Relaxed structures from a DFT study of the (10-11)[1-210] symmetric tilt grain boundary in hcp Os

They can include metastable forms and reference structures, such as a clean host or a free molecule. Learned potentials proposed many of the starting structures, and made any amorphous part.

One form of the boundary (Os24), relaxed in r2SCAN:
{"group": "Cmcm", "cell": {"a": 2.738, "b": 9.852, "c": 25.071}, "sites": [["Os", "4c", 0, 0.2157, 0.25], ["Os", "4c", 0, 0.4853, 0.25], ["Os", "8f", 0, 0.0182, 0.5765], ["Os", "8f", 0, 0.1379, 0.6738], ["Os", "8f", 0, 0.2509, 0.0894], ["Os", "8f", 0, 0.3652, 0.5071], ["Os", "8f", 0, 0.4028, 0.6578]]}

The cleaved cell (Os24), relaxed in r2SCAN:
24
Lattice="2.738 0 0 -1.369 4.9258 0 0 0 38.071" pbc="T T F"
Os -0.003 4.773 7.507
Os -0.003 2.071 7.788
Os 1.366 3.624 9.463
Os 1.366 0.972 9.793
Os -0.003 2.467 11.564
Os 1.366 4.74 11.907
Os 1.366 1.334 13.626
Os -0.003 3.607 13.986
Os -0.003 0.183 15.73
Os 1.366 2.456 16.049
Os -0.003 3.974 17.762
Os -0.003 1.368 18.169
Os 1.366 0.15 20.073
Os 1.366 2.8 20.078
Os -0.003 1.358 21.987
Os -0.003 3.97 22.383
Os 1.366 2.46 24.099
Os -0.003 0.184 24.425
Os -0.003 3.603 26.163
Os 1.366 1.33 26.514
Os 1.366 4.758 28.277
Os -0.003 2.482 28.607
Os 1.366 0.932 30.285
Os 1.366 3.632 30.564
